Relaxed surfaces of RhPdTe2 (P-3m1)

Miller indices refer to the conventional cell with roughly a = 4.1 Å, c = 5.7 Å. A slab's termination, or an adsorbate's site, needn't be the most stable one. Unless it was free, the lattice is the bulk crystal's, which may come from another functional.

A (10-11) slab (6 Pd, 6 Rh and 12 Te atoms), relaxed in r2SCAN with the first 10 atoms held:
24
Lattice="4.107 0 0 0 13.5036 0 0 0 23.4097" pbc="T T F"
Rh 0 4.878 10.193
Rh 2.054 11.63 10.193
Te 0 2.509 11.515
Te 2.054 9.261 11.515
Pd 2.054 0.565 11.705
Pd 0 7.317 11.705
Te 2.054 5.374 11.895
Te 0 12.125 11.895
Rh 2.054 3.004 13.216
Rh 0 9.756 13.216
Te 2.054 0.777 8.148
Te 2.054 4.352 8.423
Te 0 10.989 8.478
Pd 0 2.545 8.704
Te 0 7.316 8.922
Pd 2.054 9.062 8.898
Rh 0 13.439 9.542
Rh 0 1.196 13.868
Pd 2.054 5.573 14.512
Te 0 7.318 14.488
Pd 0 12.09 14.706
Te 0 3.645 14.932
Te 2.054 10.283 14.987
Te 2.054 0.354 15.262

A (10-11) slab (6 Pd, 6 Rh and 12 Te atoms), relaxed in r2SCAN with the first 13 atoms held:
24
Lattice="4.107 0 0 0 13.5036 0 0 0 23.4097" pbc="T T F"
Te 2.054 0.777 6.898
Te 2.054 4.352 7.173
Te 0 10.989 7.228
Pd 0 2.545 7.454
Pd 2.054 9.062 7.648
Te 0 7.316 7.672
Rh 0 13.439 8.292
Rh 0 4.878 8.943
Rh 2.054 11.63 8.943
Te 0 2.509 10.265
Te 2.054 9.261 10.265
Pd 2.054 0.565 10.455
Pd 0 7.317 10.455
Te 2.054 5.388 10.487
Te 0 12.181 10.625
Rh 2.054 3.141 11.827
Rh 0 9.744 11.91
Rh 0 1.31 12.644
Pd 2.054 5.651 13.14
Te 0 7.369 13.228
Pd 0 12.149 13.372
Te 0 3.777 13.605
Te 2.054 10.326 13.683
Te 2.054 0.406 13.975

A (10-11) slab with OH added as an adsorbate (1 H, 1 O, 12 Pd, 12 Rh and 24 Te atoms), relaxed in r2SCAN with the first 26 atoms held:
50
Lattice="8.214 0 0 0 13.5036 0 0 0 23.4097" pbc="T T F"
Te 2.054 0.777 6.898
Te 6.161 0.777 6.898
Te 2.054 4.352 7.173
Te 6.161 4.352 7.173
Te 0 10.989 7.228
Te 4.107 10.989 7.228
Pd 0 2.545 7.454
Pd 4.107 2.545 7.454
Pd 2.054 9.062 7.648
Pd 6.161 9.062 7.648
Te 0 7.316 7.672
Te 4.107 7.316 7.672
Rh 0 13.439 8.292
Rh 4.107 13.439 8.292
Rh 0 4.878 8.943
Rh 4.107 4.878 8.943
Rh 2.054 11.63 8.943
Rh 6.161 11.63 8.943
Te 0 2.509 10.265
Te 4.107 2.509 10.265
Te 2.054 9.261 10.265
Te 6.161 9.261 10.265
Pd 2.054 0.565 10.455
Pd 6.161 0.565 10.455
Pd 0 7.317 10.455
Pd 4.107 7.317 10.455
Te 2.05 5.362 10.484
Te 6.161 5.384 10.49
Te 4.117 12.154 10.617
Te 8.21 12.157 10.604
Rh 2.026 3.096 11.83
Rh 6.164 3.13 11.816
Rh 4.1 9.661 11.962
Rh 8.211 9.802 11.974
Rh 8.151 1.343 12.744
Rh 4.126 1.391 12.727
Pd 7.28 12.247 13.049
Pd 2.018 5.613 13.13
Pd 6.163 5.631 13.148
Te 4.071 7.309 13.241
Te 0.007 7.366 13.23
Pd 4.301 12.175 13.348
Te 2.112 10.317 13.612
Te 2.053 0.322 13.664
Te 0.003 3.815 13.665
Te 4.081 3.839 13.656
Te 6.063 10.104 13.716
Te 6.089 0.678 14.216
O 2.003 0.826 15.595
H 2.912 0.894 15.916

A (10-11) slab with O2H added as an adsorbate (1 H, 2 O, 12 Pd, 12 Rh and 24 Te atoms), relaxed in r2SCAN with the first 26 atoms held:
51
Lattice="8.214 0 0 0 13.5036 0 0 0 23.4097" pbc="T T F"
Te 2.054 0.777 6.898
Te 6.161 0.777 6.898
Te 2.054 4.352 7.173
Te 6.161 4.352 7.173
Te 0 10.989 7.228
Te 4.107 10.989 7.228
Pd 0 2.545 7.454
Pd 4.107 2.545 7.454
Pd 2.054 9.062 7.648
Pd 6.161 9.062 7.648
Te 0 7.316 7.672
Te 4.107 7.316 7.672
Rh 0 13.439 8.292
Rh 4.107 13.439 8.292
Rh 0 4.878 8.943
Rh 4.107 4.878 8.943
Rh 2.054 11.63 8.943
Rh 6.161 11.63 8.943
Te 0 2.509 10.265
Te 4.107 2.509 10.265
Te 2.054 9.261 10.265
Te 6.161 9.261 10.265
Pd 2.054 0.565 10.455
Pd 6.161 0.565 10.455
Pd 0 7.317 10.455
Pd 4.107 7.317 10.455
Te 2.051 5.364 10.483
Te 6.16 5.391 10.489
Te 4.131 12.143 10.612
Te 8.194 12.143 10.598
Rh 2.042 3.104 11.831
Rh 6.176 3.141 11.812
Rh 4.095 9.698 11.963
Rh 0.003 9.775 11.975
Rh 4.161 1.409 12.738
Rh 8.162 1.355 12.729
Pd 2.014 5.624 13.13
Pd 6.135 5.639 13.147
Pd 7.417 12.236 13.118
Te 4.055 7.334 13.243
Te 8.21 7.358 13.231
Pd 4.46 12.21 13.319
Te 2.067 0.26 13.528
Te 2.084 10.344 13.596
Te 0 3.82 13.657
Te 4.067 3.847 13.672
Te 6.095 10.11 13.71
Te 6.132 0.677 14.218
O 1.945 0.636 15.56
O 3.205 0.411 16.199
H 3.595 1.3 16.181

A (10-11) slab with O2H added as an adsorbate (1 H, 2 O, 12 Pd, 12 Rh and 24 Te atoms), relaxed in r2SCAN with the first 26 atoms held:
51
Lattice="8.214 0 0 0 13.5036 0 0 0 23.4097" pbc="T T F"
Te 2.054 0.777 6.898
Te 6.161 0.777 6.898
Te 2.054 4.352 7.173
Te 6.161 4.352 7.173
Te 0 10.989 7.228
Te 4.107 10.989 7.228
Pd 0 2.545 7.454
Pd 4.107 2.545 7.454
Pd 2.054 9.062 7.648
Pd 6.161 9.062 7.648
Te 0 7.316 7.672
Te 4.107 7.316 7.672
Rh 0 13.439 8.292
Rh 4.107 13.439 8.292
Rh 0 4.878 8.943
Rh 4.107 4.878 8.943
Rh 2.054 11.63 8.943
Rh 6.161 11.63 8.943
Te 0 2.509 10.265
Te 4.107 2.509 10.265
Te 2.054 9.261 10.265
Te 6.161 9.261 10.265
Pd 2.054 0.565 10.455
Pd 6.161 0.565 10.455
Pd 0 7.317 10.455
Pd 4.107 7.317 10.455
Te 6.159 5.361 10.487
Te 2.054 5.385 10.577
Te 0.001 12.198 10.645
Te 4.108 12.2 10.643
Rh 6.162 3.098 11.832
Rh 2.054 3.082 11.889
Rh 4.117 9.724 11.902
Rh 8.198 9.722 11.907
Rh 4.115 1.204 12.594
Rh 8.205 1.197 12.589
Pd 6.13 5.61 13.135
Pd 2.016 5.636 13.186
Te 4.113 7.357 13.192
Te 8.155 7.358 13.215
Pd 0.013 12.079 13.426
Pd 4.085 12.082 13.423
Te 8.162 3.64 13.6
Te 4.133 3.65 13.606
Te 2.051 10.266 13.697
Te 6.155 10.279 13.702
Te 6.158 0.339 13.991
Te 2.052 0.359 13.981
O 1.88 5.5 15.261
O 2.864 6.248 15.952
H 2.385 7.06 16.175

A (10-11) slab (12 Pd, 12 Rh and 24 Te atoms), relaxed in r2SCAN with the first 26 atoms held:
48
Lattice="8.214 0 0 0 13.5036 0 0 0 23.4097" pbc="T T F"
Te 2.054 0.777 6.898
Te 6.161 0.777 6.898
Te 2.054 4.352 7.173
Te 6.161 4.352 7.173
Te 0 10.989 7.228
Te 4.107 10.989 7.228
Pd 0 2.545 7.454
Pd 4.107 2.545 7.454
Pd 2.054 9.062 7.648
Pd 6.161 9.062 7.648
Te 0 7.316 7.672
Te 4.107 7.316 7.672
Rh 0 13.439 8.292
Rh 4.107 13.439 8.292
Rh 0 4.878 8.943
Rh 4.107 4.878 8.943
Rh 2.054 11.63 8.943
Rh 6.161 11.63 8.943
Te 0 2.509 10.265
Te 4.107 2.509 10.265
Te 2.054 9.261 10.265
Te 6.161 9.261 10.265
Pd 2.054 0.565 10.455
Pd 6.161 0.565 10.455
Pd 0 7.317 10.455
Pd 4.107 7.317 10.455
Te 2.054 5.387 10.473
Te 6.161 5.351 10.507
Te 4.136 12.175 10.626
Te 8.184 12.174 10.626
Rh 2.054 3.139 11.802
Rh 6.159 3.091 11.866
Rh 0.037 9.75 11.961
Rh 4.069 9.75 11.962
Rh 4.018 1.271 12.646
Rh 0.087 1.276 12.65
Pd 2.052 5.616 13.132
Pd 6.159 5.642 13.147
Te 0.035 7.339 13.232
Te 4.07 7.338 13.231
Pd 4.699 12.181 13.242
Pd 7.629 12.182 13.247
Te 0.021 3.779 13.617
Te 4.085 3.778 13.617
Te 2.052 10.542 13.562
Te 6.16 10.07 13.723
Te 2.051 0.166 13.866
Te 6.159 0.716 14.039
